Relaxed surfaces of Sm2BeGa2O7 (P-421m)

Miller indices refer to the conventional cell with roughly a = 7.7 Å, c = 5.2 Å. A slab's termination, or an adsorbate's site, needn't be the most stable one. Unless it was free, the lattice is the bulk crystal's, which may come from another functional.

A (100) slab (4 Be, 8 Ga, 28 O and 8 Sm atoms), relaxed in r2SCAN with the first 19 atoms held:
48
Lattice="5.158 0 0 0 7.6057 0 0 0 29.9521" pbc="T T F"
O 4.15 6.517 12.252
O 1.008 0.719 12.621
O 1.661 4.833 12.563
Ga 5.011 4.958 12.688
Sm 2.491 2.545 12.791
Sm 2.666 6.348 14.078
Ga 0.147 1.155 14.181
O 4.15 4.522 14.247
O 3.497 1.031 14.305
O 1.008 2.714 14.616
O 1.01 0 15.336
Be 0 3.803 15.336
O 1.008 4.891 16.055
O 4.15 3.083 16.424
O 3.497 6.575 16.366
Ga 0.147 6.451 16.49
Sm 2.666 1.258 16.593
Sm 2.491 5.061 17.881
Ga 5.011 2.648 17.984
O 0.653 0.798 8.094
Be 4.929 4.106 8.263
O 0.82 5.086 8.381
O 3.986 3.153 8.824
Ga 0.143 6.815 8.775
O 3.501 6.566 8.907
Sm 2.593 1.075 9.098
Sm 2.428 5.118 10.282
Ga 4.955 2.595 10.397
O 1.028 6.965 10.431
O 1.595 2.798 10.461
O 4.062 1.134 10.981
O 4.129 3.845 11.493
Be 5.144 0.008 11.559
O 1.638 2.804 18.021
O 1.287 7.123 17.95
O 4.178 1.017 18.365
Be 0.068 7.526 18.896
O 4.291 6.171 19.029
O 4.328 3.48 19.616
O 1.692 5.25 20.109
O 0.575 0.496 20.371
Ga 5.053 5.091 20.407
Sm 2.808 7.401 20.387
Ga 4.982 2.061 20.907
O 3.293 1.682 21.537
Sm 2.65 3.833 21.673
O 3.86 5.741 21.677
O 0.481 3.442 21.898

A (101) slab (6 Be, 12 Ga, 42 O and 12 Sm atoms), relaxed in r2SCAN:
72
Lattice="7.6057 0 0 0 9.1898 0 0 0 27.7246" pbc="T T F"
O 6.522 3.241 7.899
O 1.062 6.928 7.856
Sm 0.573 4.843 8.24
O 2.333 3.436 8.388
O 4.567 1.591 8.934
Ga 6.414 1.691 8.858
Sm 4.475 3.858 8.876
O 0.22 0.575 9.118
Ga 1.145 8.1 9.16
Be 4.15 0.163 9.291
O 5.382 8.473 9.39
O 6.345 5.547 9.695
O 3.541 5.846 9.696
O 2.714 9.031 9.814
Ga 5.071 6.818 10.035
Sm 1.734 2.067 10.109
O 0.969 4.622 10.501
O 6.805 2.356 10.739
O 0.568 7.398 10.843
Be 7.518 5.858 10.891
Ga 2.666 4.956 11.06
O 3.478 3.28 11.151
Sm 6.612 9.153 11.507
O 4.929 7.427 11.782
O 1.221 0.798 12.095
Ga 6.61 3.622 12.093
Sm 2.693 8.22 12.163
O 6.951 5.462 12.318
O 4.531 1.039 12.408
O 2.738 5.893 12.598
Be 3.986 2.597 12.689
O 5.125 3.603 13.233
O 0.15 3.201 13.492
Sm 4.938 5.974 13.555
Ga 1.234 1.738 13.654
O 6.687 8.837 13.816
O 2.884 2.49 13.908
Ga 5.037 0.4 14.071
Sm 1.135 5.353 14.17
O 3.953 8.127 14.232
O 1.322 7.724 14.491
Be 0.183 8.731 15.036
O 6.541 5.434 15.126
O 0.728 1.099 15.316
O 3.149 5.866 15.407
O 5.023 1.34 15.629
Sm 6.496 3.108 15.562
Ga 2.807 7.706 15.631
O 1.126 3.9 15.943
Sm 2.81 2.175 16.217
O 7.281 8.047 16.574
Ga 6.469 6.372 16.664
Be 3.715 5.47 16.834
O 4.371 3.93 16.882
O 3.002 8.971 16.985
O 4.772 6.706 17.224
Sm 5.537 0.071 17.616
Ga 1.268 4.509 17.69
O 6.517 2.297 17.91
O 7.344 5.481 18.028
O 2.542 5.781 18.029
O 1.579 2.854 18.334
Be 0.347 1.975 18.434
O 4.023 1.563 18.606
Ga 4.948 3.227 18.565
O 0.764 0.547 18.791
Sm 0.672 7.469 18.849
Ga 2.611 0.447 18.866
O 6.136 7.891 19.337
Sm 4.376 6.484 19.485
O 2.719 8.087 19.826
O 4.865 4.4 19.869

A (211) slab (8 Be, 16 Ga, 56 O and 16 Sm atoms), relaxed in r2SCAN with the first 40 atoms held:
96
Lattice="9.1898 0 0 3.3997 11.4342 0 0 0 26.6976" pbc="T T F"
O 9.774 11.319 11.34
O 10.009 4.157 11.433
Ga 10.48 5.942 11.477
Sm 8.734 0.482 11.568
O 5.133 2.785 11.669
Sm 2.79 2.824 11.93
O 3.065 5.774 11.91
Ga 4.273 8.712 11.944
Sm 7.003 6.63 11.952
Be 6.547 10.498 11.989
Ga 5.256 1.033 12.197
Ga 8.569 3.438 12.339
O 3.482 0.622 12.414
O 9.363 6.925 12.519
Sm 10.052 9.189 12.507
O 7.708 9.453 12.516
O 5.08 10.187 12.675
O 9.413 2.051 13.192
O 7.657 4.69 13.288
Be 3.4 6.375 13.409
O 3.429 8.024 13.42
O 11.48 10.812 13.649
O 4.867 5.73 13.798
O 5.728 1.282 13.965
O 3.479 3.073 14.18
O 7.114 7.345 14.273
Ga 7.585 9.13 14.317
Sm 5.839 3.669 14.407
O 2.238 5.973 14.508
O 9.36 8.962 14.75
Ga 7.168 0.465 14.783
Be 9.442 2.252 14.829
Sm 9.085 6.012 14.77
Sm 4.108 9.818 14.792
Ga 2.361 4.221 15.037
Ga 5.674 6.626 15.179
Sm 3.757 0.942 15.347
O 9.777 3.81 15.253
O 1.414 1.206 15.355
O 6.468 10.113 15.358
O 0.647 1.437 8.05
Be 0.062 0.06 8.125
O 8.296 4.576 8.149
O 5.566 6.356 8.246
O 3.713 0.921 8.305
O 4.609 10.452 8.413
O 11.257 11.008 8.631
O 3.512 8.01 8.697
Ga 4.204 2.582 8.797
Ga 7.054 5.544 8.925
Sm 5.757 8.554 8.884
Sm 9.668 3.28 9.132
O 5.892 2.291 9.214
Ga 11.538 9.254 9.238
Sm 9.004 11.208 9.229
Ga 2.213 0.324 9.266
O 2.995 3.743 9.396
O 9.683 8.967 9.414
Be 9.313 7.467 9.527
Sm 3.79 6.002 9.659
O 10.506 6.479 9.742
O 7.815 7.136 9.765
O 6.714 10.435 10.213
O 6.307 4.83 10.515
O 1.47 1.398 10.611
Be 6.303 3.187 10.553
O 7.798 2.55 10.921
O 5.218 7.605 10.899
O 11.987 9.532 11.076
O 7.955 1.983 15.512
O 6.648 5.259 15.987
O 4.771 7.906 16.075
O 9.67 11.226 16.219
Be 9.659 9.593 16.297
O 5.102 2.541 16.529
O 11.019 8.867 16.824
O 2.638 4.264 16.929
O 4.022 10.549 16.989
O 9.784 6.276 17.117
Ga 1.334 0.815 17.186
Sm 3.06 6.979 17.304
O 8.377 9.166 17.28
Ga 4.353 3.879 17.404
O 3.047 0.309 17.558
Sm 9.313 3.986 17.576
Sm 6.024 9.359 17.616
Sm 7.08 1.46 17.736
Be 6.494 5.378 17.742
Ga 8.573 7.47 17.699
O 4.868 5.432 18.022
O 9.409 1.899 18.092
O 7.248 3.967 18.168
O 6.972 6.897 18.163
Ga 11.887 9.854 18.182
O 3.865 8.498 18.703
O 10.956 11.158 18.924

A (111) slab (6 Be, 12 Ga, 42 O and 12 Sm atoms), relaxed in r2SCAN with the first 29 atoms held:
72
Lattice="9.1898 0 0 2.895 8.7218 0 0 0 26.3375" pbc="T T F"
O 4.828 5.061 11.162
O 3.177 7.349 11.162
O 8.281 0.921 11.524
Ga 8.404 2.749 11.453
O 6.63 3.208 11.524
O 6.862 8.268 11.747
Sm 5.937 0.969 11.783
O 2.038 4.787 12.287
Ga 2.527 0.521 12.37
Ga 7.333 6.595 12.37
O 3.37 2.11 12.725
O 9.107 6.895 12.725
Sm 3.855 6.099 13.044
O 8.875 3.089 13.206
Ga 10.315 4.128 13.713
O 6.215 6.005 13.675
O 4.51 8.368 13.675
O 6.626 1.466 13.992
Be 3.4 2.454 14.338
Be 9.442 6.815 14.338
Sm 8.986 0.976 14.401
Sm 6.905 3.86 14.401
O 4.561 3.614 14.495
O 10.909 7.551 14.495
O 1.933 2.972 14.885
O 9.471 5.259 14.885
Ga 5.509 0.66 15.175
O 3.735 1.119 15.246
O 8.281 7.553 15.246
O 10.186 3.838 7.152
O 10.278 6.988 7.513
O 6.699 1.365 7.669
Ga 10.842 5.342 7.738
Sm 8.682 2.738 8.286
Ga 10.293 8.524 8.492
Ga 5.681 2.43 8.711
O 5.112 6.936 8.722
O 8.966 0.578 9.018
O 6.655 3.875 9.001
O 2.572 5.144 9.323
Sm 6.699 8.078 9.518
O 4.355 1.759 9.672
Ga 4.026 6.223 9.93
O 9.11 8.128 9.887
O 9.541 3.573 10.237
Be 0.243 0.214 10.601
Be 6.334 4.537 10.621
O 1.775 0.908 10.712
O 7.451 5.779 10.697
Sm 2.731 3.124 10.793
Sm 9.888 6.056 10.827
O 3.906 6.095 15.349
Sm 5.871 7.457 15.699
O 8.222 2.63 15.961
Ga 4.433 4.494 16.147
Ga 2.587 7.144 16.116
O 3.711 8.623 16.319
O 6.201 5.053 16.356
O 5.776 1.094 16.934
Sm 10.122 4.068 16.938
O 3.302 3.814 17.314
O 10.796 6.284 17.29
Ga 7.288 2.001 17.542
Be 0.378 0.755 17.591
Sm 3.469 1.596 17.627
Be 7.03 4.639 17.685
Sm 8.916 7.462 17.718
O 6.652 8.055 17.662
O 1.291 1.931 17.923
O 8.378 5.324 17.853
O 8.117 0.444 18.03
O 6.582 3.38 18.401

A (301) slab (10 Be, 20 Ga, 70 O and 20 Sm atoms), relaxed in r2SCAN with the first 48 atoms held:
120
Lattice="7.6057 0 0 0 17.2421 0 0 0 27.5723" pbc="T T F"
O 0.719 15.272 11.548
O 6.575 6.545 11.56
O 3.803 12.981 11.634
O 3.083 7.156 11.796
O 4.833 15.832 11.887
Ga 1.155 2.574 12.043
O 2.714 3.539 12.033
Sm 5.061 10.939 12.032
Be 0 13.887 12.08
Sm 2.545 16.678 12.05
Ga 6.451 8.222 12.246
O 1.089 12.665 12.281
O 4.891 8.803 13.017
Ga 2.648 13.245 13.051
Sm 6.348 4.79 13.247
Be 3.803 7.581 13.217
O 6.517 0.686 13.265
Ga 4.958 1.651 13.254
Sm 1.258 10.528 13.265
O 1.031 5.635 13.41
O 6.886 14.312 13.501
O 4.522 6.195 13.749
O 0 8.487 13.663
O 2.772 14.923 13.737
O 0.719 2.659 13.823
O 6.575 11.174 13.835
O 3.803 0.367 13.909
O 3.083 11.785 14.071
O 4.833 3.219 14.163
Sm 2.545 4.065 14.325
Ga 1.155 7.204 14.319
O 2.714 8.168 14.308
Sm 5.061 15.568 14.307
Be 0 1.274 14.355
Ga 6.451 12.851 14.521
O 1.089 0.052 14.556
Ga 2.648 0.632 15.326
O 4.891 13.432 15.292
O 6.517 5.315 15.54
Ga 4.958 6.28 15.529
Sm 6.348 9.419 15.522
Be 3.803 12.21 15.493
Sm 1.258 15.157 15.54
O 1.031 10.264 15.685
O 6.886 1.699 15.777
O 0 13.116 15.938
O 2.772 2.31 16.013
O 4.522 10.824 16.025
O 1.451 2.842 7.368
O 6.841 9.765 8.319
Ga 2.401 3.813 8.471
Sm 1.182 1.149 8.796
O 1.114 13.61 8.916
Sm 6.921 12.135 8.96
Be 3.499 15.338 9.047
O 6.713 5.25 9.125
O 7.261 16.466 9.101
O 2.717 5.402 9.196
Ga 5.344 9.523 9.226
O 4.386 14.22 9.216
O 6.771 1.914 9.428
O 4.102 8.286 9.441
O 4.773 11.263 9.55
O 2.485 16.27 9.478
O 2.909 2.489 9.622
Be 0.244 9.476 9.622
O 0.934 10.903 9.656
Ga 0.803 15.231 9.685
Ga 6.49 3.62 9.898
Sm 2.661 12.141 9.872
Sm 4.816 6.052 10
O 1.066 8.221 10.116
Ga 2.747 8.609 10.709
O 4.949 3.963 10.903
Sm 1.143 5.926 10.871
O 6.528 9.567 10.915
Sm 6.377 0.255 10.978
Be 3.744 2.86 10.972
O 6.523 13.214 11.001
Ga 5.028 14.247 10.978
O 1.057 0.941 11.231
O 0.038 3.881 11.373
O 4.359 1.398 11.515
O 2.875 10.277 11.513
O 0.556 7.456 16.057
O 6.678 15.82 16.059
O 3.841 4.973 16.2
O 4.86 7.914 16.341
Be 7.547 5.994 16.6
Sm 2.574 8.6 16.594
Ga 1.225 11.849 16.594
O 2.72 12.883 16.572
Sm 4.946 2.929 16.701
O 1.146 4.892 16.669
O 2.725 16.529 16.658
Ga 6.55 0.245 16.863
O 4.869 0.634 17.457
Sm 1.013 2.803 17.572
Ga 2.687 5.235 17.675
Sm 6.464 13.955 17.701
O 6.712 6.366 17.95
Ga 4.606 10.866 17.887
O 4.737 15.194 17.916
O 0.97 14.834 18.023
Be 4.047 16.62 17.951
O 0.299 0.569 18.132
O 2.968 6.94 18.144
O 6.287 9.826 18.094
Ga 1.541 16.574 18.347
O 6.52 3.453 18.376
O 2.91 3.605 18.447
O 0.583 11.877 18.356
O 3.458 9.63 18.471
Be 7.301 10.759 18.525
Sm 3.118 13.961 18.613
O 4.916 12.487 18.656
Sm 4.985 7.705 18.776
Ga 6.204 5.041 19.102
O 3.038 16.331 19.253
O 5.254 6.013 20.205

A (201) slab (8 Be, 16 Ga, 56 O and 16 Sm atoms), relaxed in r2SCAN with the first 38 atoms held:
96
Lattice="7.6057 0 0 0 12.8166 0 0 0 28.273" pbc="T T F"
Sm 5.061 9.562 12.036
O 3.803 11.642 12.007
Sm 6.348 3.295 12.14
O 0.719 1.096 12.328
O 1.031 4.098 12.45
Be 3.803 6.046 12.606
O 4.891 7.285 12.625
O 1.089 11.216 12.587
Be 0 12.455 12.606
O 4.833 1.587 12.762
O 4.522 4.589 12.884
Sm 2.545 2.39 13.072
O 0 6.86 13.206
Sm 1.258 8.939 13.176
Ga 2.648 11.651 13.448
Ga 1.155 5.48 13.623
O 2.714 6.431 13.784
O 6.575 9.473 13.852
O 6.886 12.62 14.081
O 3.083 10.032 14.192
O 2.772 0.363 14.421
O 6.517 3.405 14.489
Ga 4.958 4.356 14.65
Ga 6.451 11.002 14.825
Sm 5.061 0.897 15.097
O 3.803 2.977 15.067
Sm 6.348 7.446 15.201
O 0.719 5.247 15.389
O 1.031 8.25 15.511
O 1.089 2.551 15.648
Be 0 3.79 15.667
Be 3.803 10.198 15.667
O 4.891 11.437 15.686
O 4.833 5.738 15.823
O 4.522 8.74 15.945
Sm 2.545 6.541 16.133
Sm 1.258 0.274 16.237
O 0 11.011 16.266
O 6.025 0 8.046
O 6.926 8.754 8.036
O 4.286 2.913 8.519
Be 0.683 8.392 8.704
Ga 5.324 1.415 8.815
O 1.458 9.688 8.989
Sm 6.982 11.132 9.023
O 4.33 7.138 9.147
Ga 5.598 8.43 9.157
O 1.272 6.993 9.253
O 1.603 2.544 9.589
O 1.07 12.48 9.608
Be 3.209 2.333 9.74
Sm 4.63 4.825 9.661
O 4.91 10.087 9.691
O 3.916 0.774 10.014
Sm 2.775 11.101 9.961
Ga 2.768 7.591 10.146
O 6.508 2.072 10.203
Sm 1.347 4.7 10.268
Ga 0.587 1.209 10.379
O 6.604 5.223 10.763
O 6.662 8.363 10.823
O 3.475 3.381 10.907
O 3.038 5.962 11.108
O 2.824 8.961 11.366
O 6.472 12.04 11.382
Ga 4.953 0.244 11.505
Ga 6.431 6.808 11.752
Ga 2.628 3.028 16.521
Ga 1.15 9.592 16.768
O 6.627 0.875 16.907
O 2.669 10.613 16.891
O 6.841 3.874 17.165
O 7.278 6.455 17.366
O 2.859 1.474 17.45
O 2.801 4.613 17.51
Ga 4.39 8.627 17.894
Sm 5.15 5.136 18.005
Ga 6.571 2.245 18.127
O 2.706 7.764 18.07
O 0.113 9.062 18.259
Sm 6.578 11.552 18.312
Be 7.012 7.503 18.533
Sm 0.827 5.011 18.612
O 1.107 12.566 18.582
O 5.406 7.293 18.684
O 4.872 10.173 18.665
O 5.075 2.844 19.02
Ga 1.796 1.406 19.116
O 0.527 2.698 19.126
O 5.261 0.148 19.284
Sm 3.179 11.521 19.25
Ga 1.521 8.422 19.458
Be 4.486 1.444 19.569
O 0.483 6.923 19.754
O 3.123 1.083 20.237
O 2.222 9.836 20.227

A (110) slab (4 Be, 8 Ga, 28 O and 8 Sm atoms), relaxed in r2SCAN with the first 19 atoms held:
48
Lattice="5.158 0 0 0 10.7561 0 0 0 26.2161" pbc="T T F"
Sm 2.666 0.91 11.697
O 1.01 2.689 11.697
Sm 2.666 4.468 11.697
Ga 5.011 6.434 11.697
O 1.661 6.61 11.697
O 4.148 8.067 11.697
O 1.661 9.525 11.697
Ga 5.011 9.7 11.697
O 4.15 5.639 13.108
O 4.15 10.495 13.108
O 3.497 2.689 13.155
Ga 0.147 2.689 13.33
Sm 2.491 8.067 13.476
O 1.008 1.278 14.125
O 1.008 4.1 14.125
Be 0 0 14.386
Be 0 5.378 14.386
O 1.008 6.656 14.648
O 1.008 9.478 14.648
O 3.489 7.995 7.887
Ga 0.035 8.052 8.091
O 4.688 1.423 8.188
Sm 2.647 2.157 8.352
O 0.924 9.517 8.601
O 0.996 6.672 8.767
Be 0.141 0.126 9.063
O 1.116 3.95 9.134
Be 0.394 5.334 9.278
O 1.392 1.019 9.73
Sm 2.479 8.192 9.839
Ga 0.188 2.538 9.967
O 4.182 10.494 10.242
O 3.541 2.711 10.313
O 4.337 5.468 10.269
Sm 2.585 3.084 15.428
O 3.572 8.152 15.535
O 4.049 5.003 15.564
Ga 0.217 8.021 15.645
O 4.368 0.251 15.837
Sm 2.367 10.058 16.374
Ga 0.062 1.521 16.791
O 1.563 4.42 16.941
O 1.793 1.357 16.992
Sm 2.582 6.388 16.964
O 4.209 2.869 17.24
Ga 4.944 4.591 17.208
O 1.219 8.294 17.163
O 4.329 5.977 18.156

A (310) slab (10 Be, 20 Ga, 70 O and 20 Sm atoms), relaxed in r2SCAN with the first 44 atoms held:
120
Lattice="5.158 0 0 0 24.0514 0 0 0 27.8374" pbc="T T F"
Ga 0.147 0.472 11.772
Sm 2.491 12.433 11.902
Sm 2.666 16.448 11.921
O 1.008 22.906 11.852
Ga 5.011 4.552 11.986
O 1.661 4.709 12.064
O 1.008 10.647 12.319
O 4.15 8.815 12.54
O 4.148 6.013 12.716
O 4.15 14.769 12.659
O 1.01 18.039 12.716
O 4.15 21.308 12.774
O 4.15 3.21 12.892
O 1.008 1.378 13.114
O 1.661 7.316 13.368
Ga 5.011 7.473 13.446
Sm 2.666 19.629 13.512
Sm 2.491 23.644 13.53
O 1.008 13.171 13.58
Ga 0.147 11.553 13.661
O 3.497 11.475 13.818
Be 0 2.405 13.919
Be 0 14.431 13.919
O 3.497 17.387 14.02
Ga 0.147 17.308 14.177
Sm 2.491 5.217 14.307
Sm 2.666 9.232 14.326
O 1.008 15.691 14.257
Ga 5.011 21.388 14.391
O 1.661 21.545 14.469
O 1.008 3.432 14.724
O 4.15 1.6 14.945
O 4.15 7.554 15.064
O 1.01 10.823 15.121
O 4.148 22.849 15.121
O 4.15 14.093 15.179
O 4.15 20.046 15.297
O 1.008 18.214 15.519
O 1.661 0.101 15.773
Ga 5.011 0.258 15.852
Sm 2.666 12.414 15.917
Sm 2.491 16.429 15.936
O 1.008 5.955 15.986
Ga 0.147 4.338 16.066
O 4.287 11.036 8.019
O 4.416 20.378 8.1
O 0.825 15.369 8.341
O 4.74 23.853 8.338
Ga 5.106 21.983 8.577
O 0.575 3.347 8.657
O 1.753 21.911 8.69
Ga 5.044 1.66 8.811
Sm 2.555 14.33 8.866
Sm 2.687 9.971 9.061
O 3.297 1.855 9.232
Be 0.052 4.574 9.289
O 3.47 7.806 9.281
Be 0.249 16.437 9.266
O 0.921 5.973 9.428
Ga 0.025 7.496 9.476
Ga 5.005 11.732 9.52
Sm 2.763 20.09 9.487
O 1.654 12.019 9.582
Sm 2.714 23.682 9.644
O 4.04 15.885 9.997
O 1.045 17.524 10.001
O 0.955 1.238 10.324
O 4.153 13.175 10.291
O 4.133 21.928 10.272
O 4.042 4.699 10.384
O 0.959 8.702 10.45
O 4.044 10.588 10.718
O 1.655 14.513 10.992
Ga 4.994 14.623 11.047
Sm 2.606 2.685 11.11
Sm 2.516 6.633 11.086
Ga 0.229 18.723 11.168
O 1.049 20.351 11.236
O 3.562 18.627 11.357
Be 5.095 9.681 11.547
Be 0.017 21.613 11.51
O 3.497 0.552 11.733
O 3.502 4.368 16.189
Be 0.046 7.28 16.273
Be 5.1 19.145 16.318
O 1.073 8.54 16.426
O 3.512 10.086 16.391
Ga 0.15 10.219 16.641
Sm 2.596 1.996 16.707
Sm 2.417 21.818 16.726
Ga 5.055 14.144 16.783
O 1.71 14.289 16.801
O 3.985 18.161 17.141
O 0.98 20.085 17.171
O 4.546 12.442 17.393
O 4.323 0.561 17.553
O 0.942 3.607 17.607
O 4.069 15.414 17.624
O 4.229 7.237 17.698
Sm 2.501 8.87 18.052
O 1.043 10.693 18.209
O 1.393 16.804 18.185
Sm 2.766 5.08 18.296
O 0.79 22.531 18.283
Ga 4.76 17.053 18.396
Be 0.39 23.96 18.426
Be 0.492 12.171 18.546
O 3.437 20.895 18.469
Ga 5.113 2.35 18.638
O 3.474 2.981 18.649
Ga 0.082 20.837 18.66
O 1.215 1.128 18.888
Sm 2.486 18.887 19.01
Sm 2.378 15.011 19.111
Ga 0.011 6.671 19.185
O 1.718 7.073 19.162
O 1.068 13.259 19.374
O 3.613 16.938 19.814
O 0.543 19.514 19.811
O 4.284 5.385 19.906

A (221) slab (10 Be, 20 Ga, 70 O and 20 Sm atoms), relaxed in r2SCAN with the first 40 atoms held:
120
Lattice="10.7561 0 0 5.3781 11.6337 0 0 0 26.9809" pbc="T T F"
O 11.988 9.377 11.349
O 14.903 9.377 11.349
O 5.117 6.358 11.366
O 11.017 6.358 11.366
Ga 2.689 1.73 11.586
Sm 6.288 10.269 11.814
Sm 9.846 10.269 11.814
Ga 8.067 7.28 12.098
Sm 8.067 3.876 12.54
O 13.445 11.582 12.499
Ga 6.434 0.714 12.898
Ga 9.7 0.714 12.898
Be 5.378 6.661 12.966
Be 10.756 6.661 12.966
O 6.656 7.676 13.201
O 9.478 7.676 13.201
O 2.689 4.619 13.29
Sm 13.445 9.291 13.31
O 2.689 1.74 13.433
O 8.067 10.332 13.49
O 5.639 5.176 13.633
O 10.495 5.176 13.633
O 6.61 2.317 13.734
O 9.525 2.317 13.734
O 4.1 7.435 13.664
O 12.035 7.435 13.664
O 5.117 10.932 13.751
O 11.017 10.932 13.751
Ga 13.445 6.304 13.971
Sm 4.468 3.209 14.199
Sm 11.666 3.209 14.199
Ga 2.689 0.22 14.482
O 8.067 4.522 14.883
Sm 8.067 8.45 14.925
Ga 6.434 5.287 15.282
Ga 9.7 5.287 15.282
Be 5.378 11.235 15.35
Be 10.756 11.235 15.35
O 1.278 0.616 15.585
O 4.1 0.616 15.585
O 2.689 2.459 7.343
Sm 13.445 8.102 7.952
Ga 4.137 3.08 8.297
Ga 11.998 3.08 8.297
O 12.156 9.795 8.35
O 14.734 9.795 8.35
O 8.067 4.324 8.547
Be 5.355 9.21 8.565
Be 10.779 9.21 8.565
Sm 2.689 0.246 8.67
O 8.067 6.997 8.683
O 6.692 9.932 8.772
O 9.443 9.932 8.772
O 8.067 1.147 8.894
O 4.256 4.735 8.852
O 11.879 4.735 8.852
O 5.175 7.675 8.872
O 10.959 7.675 8.872
O 4.644 1.6 9.106
O 11.49 1.6 9.106
Ga 8.067 8.711 9.122
Ga 8.067 2.777 9.53
Sm 6.38 5.566 9.477
Sm 9.754 5.566 9.477
Sm 13.445 10.958 9.904
O 13.445 7.144 10.022
Be 5.323 2.112 10.617
Be 10.811 2.112 10.617
Ga 4.366 7.766 10.567
Ga 11.768 7.766 10.567
O 6.61 3.158 10.694
O 9.524 3.158 10.694
O 2.689 0.039 10.895
Sm 2.689 4.78 10.899
O 8.067 8.813 11.004
O 8.067 5.715 11.203
O 5.522 0.655 11.32
O 10.612 0.655 11.32
O 4.069 2.934 11.322
O 12.065 2.934 11.322
Sm 8.067 2.378 15.591
O 2.689 3.355 15.825
O 13.445 6.455 15.771
O 13.445 9.229 15.799
O 6.684 0.446 16.079
O 9.45 0.446 16.079
O 5.918 3.679 16.121
O 10.216 3.679 16.121
O 6.688 6.887 16.079
O 9.447 6.887 16.079
O 5.489 9.816 16.144
O 10.645 9.816 16.144
Ga 13.445 10.906 16.38
Sm 4.545 7.642 16.653
Sm 11.589 7.642 16.653
Ga 2.689 4.918 16.862
O 8.067 9.257 17.088
Sm 2.689 1.526 17.429
O 4.346 5.397 17.406
O 11.788 5.397 17.406
Be 5.295 4.185 17.651
Be 10.839 4.185 17.651
Ga 6.433 9.849 17.742
Ga 9.701 9.849 17.742
O 8.067 2.211 18.138
Sm 8.067 7.021 18.07
Sm 5.936 1.168 18.151
Sm 10.198 1.168 18.151
O 4.568 2.777 18.177
O 11.566 2.777 18.177
O 13.445 7.726 18.37
O 6.614 4.922 18.469
O 9.52 4.922 18.469
O 5.962 8.24 18.484
O 10.172 8.24 18.484
O 13.445 11.02 18.458
O 6.519 11.495 18.49
O 9.615 11.495 18.49
Ga 8.067 3.957 18.555
Ga 13.445 9.335 18.809

A (102) slab (10 Be, 20 Ga, 70 O and 20 Sm atoms), relaxed in r2SCAN:
120
Lattice="7.6057 0 0 0 16.0622 0 0 0 27.6823" pbc="T T F"
O 0.964 12.049 7.498
O 4.824 3.956 8.02
Ga 5.619 5.509 8.315
O 5.209 7.17 8.285
O 7.126 2.361 8.365
Be 3.457 3.351 8.404
Sm 1.36 14.137 8.351
O 4.818 10.547 8.495
O 3.747 1.798 8.62
Sm 2.597 10.823 8.746
O 6.815 14.18 8.785
Sm 6.607 11.888 8.894
Ga 0.583 3.693 9.034
O 2.337 4.113 9.065
O 2.505 8.659 9.119
O 1.114 0.347 9.215
Ga 5.457 2.329 9.201
O 7.225 5.267 9.212
O 3.28 14.799 9.609
Ga 2.865 0.519 9.674
Be 0.058 1.386 9.653
Sm 4.817 8.654 9.845
O 1.282 12.413 9.869
O 6.237 0.805 10.218
O 5.043 13.014 10.435
Ga 6.249 14.933 10.358
Sm 1.302 7.41 10.477
O 0.508 2.767 10.685
O 4.963 3.232 10.802
O 3.554 10.533 11.018
O 6.472 10.589 10.954
Be 3.917 14.166 11.004
O 6.595 7.361 11.209
O 2.95 1.182 11.407
Sm 2.558 3.452 11.527
Sm 6.515 4.82 11.496
Ga 4.989 11.563 11.53
Ga 1.237 13.089 11.502
O 0.057 14.539 11.598
O 1.044 9.285 11.658
O 3.392 7.744 11.757
O 5.01 15.106 11.771
O 1.22 5.4 11.887
O 2.799 13.782 12.126
Be 0.016 10.467 12.188
Ga 2.758 9.435 12.258
Sm 5.102 1.247 12.392
O 4.758 5.622 12.742
O 0.638 11.898 12.741
Sm 1.427 0.035 12.851
Ga 6.549 8.076 12.905
Be 3.98 7.007 13.176
O 4.894 11.974 13.309
O 6.578 3.525 13.431
O 7.037 9.762 13.516
O 3.804 3.093 13.552
Sm 6.377 13.839 13.552
O 6.729 0.202 13.711
O 1.221 2.239 13.733
Ga 1.252 5.877 13.655
O 5.024 7.988 13.95
Ga 5.055 4.35 14.028
O 2.926 10.025 13.971
O 0.001 7.134 14.13
Sm 2.574 12.45 14.131
O 3.234 0.465 14.167
O 2.775 6.702 14.251
O 1.091 14.315 14.374
Be 0.177 3.22 14.506
Ga 2.746 2.151 14.778
Sm 5.23 10.192 14.831
O 0.955 4.605 14.941
O 4.441 14.391 14.941
Sm 1.299 8.98 15.291
Ga 6.561 0.791 15.424
Be 3.819 15.822 15.494
O 6.602 12.507 15.557
O 5.023 4.827 15.795
O 7.195 2.482 15.925
O 1.207 11.183 15.911
O 4.846 0.942 16.024
O 3.86 11.75 16.084
Sm 2.712 5.407 16.186
Sm 6.36 6.775 16.155
Ga 5.04 13.2 16.18
Ga 1.186 14.727 16.152
O 6.753 9.044 16.276
O 2.792 2.866 16.473
Be 0.114 12.123 16.678
O 2.669 15.7 16.729
O 7.357 15.756 16.664
O 1.16 6.995 16.88
O 4.311 7.46 16.998
Sm 5.105 2.816 17.205
O 1.24 13.275 17.247
Ga 2.446 11.356 17.324
O 2.434 9.421 17.465
Sm 1.014 1.573 17.837
O 5.085 13.876 17.813
Be 3.861 8.841 18.03
Ga 6.668 9.708 18.009
O 7.083 11.49 18.073
O 3.422 4.959 18.47
Ga 1.654 7.898 18.481
O 4.917 9.88 18.467
O 6.308 1.567 18.563
O 6.139 6.114 18.617
Ga 4.385 6.534 18.649
Sm 2.805 14.401 18.788
O 3.012 12.109 18.897
Sm 6.4 15.466 18.936
O 7.55 8.429 19.062
O 1.015 15.742 19.187
Be 7.26 6.876 19.278
O 3.323 7.866 19.318
Sm 5.163 12.152 19.331
O 1.406 3.057 19.397
Ga 1.817 4.718 19.367
O 1.022 6.271 19.662
O 4.767 14.24 20.184
